Relaxed crystal structures

TiCoRuGa (F-43m), relaxed in r2SCAN:
{"group": "F-43m", "cell": {"a": 5.921}, "sites": [["Ti", "4a", 0, 0, 0], ["Co", "4c", 0.25, 0.25, 0.25], ["Ru", "4d", 0.75, 0.75, 0.75], ["Ga", "4b", 0.5, 0.5, 0.5]]}

TiIrSb (F-43m), relaxed in r2SCAN:
{"group": "F-43m", "cell": {"a": 6.137}, "sites": [["Ti", "4a", 0, 0, 0], ["Ir", "4c", 0.25, 0.25, 0.25], ["Sb", "4b", 0.5, 0.5, 0.5]]}

TiN (Fm-3m), relaxed in r2SCAN:
{"group": "Fm-3m", "cell": {"a": 4.232}, "sites": [["Ti", "4a", 0, 0, 0], ["N", "4b", 0.5, 0.5, 0.5]]}

TiS (P-6m2), relaxed in r2SCAN:
{"group": "P-6m2", "cell": {"a": 3.266, "c": 3.212}, "sites": [["Ti", "1a", 0, 0, 0], ["S", "1d", "1/3", "2/3", 0.5]]}

TiS (P63/mmc), relaxed in r2SCAN:
{"group": "P6_3/mmc", "cell": {"a": 3.266, "c": 6.418}, "sites": [["Ti", "2a", 0, 0, 0], ["S", "2c", "1/3", "2/3", 0.25]]}
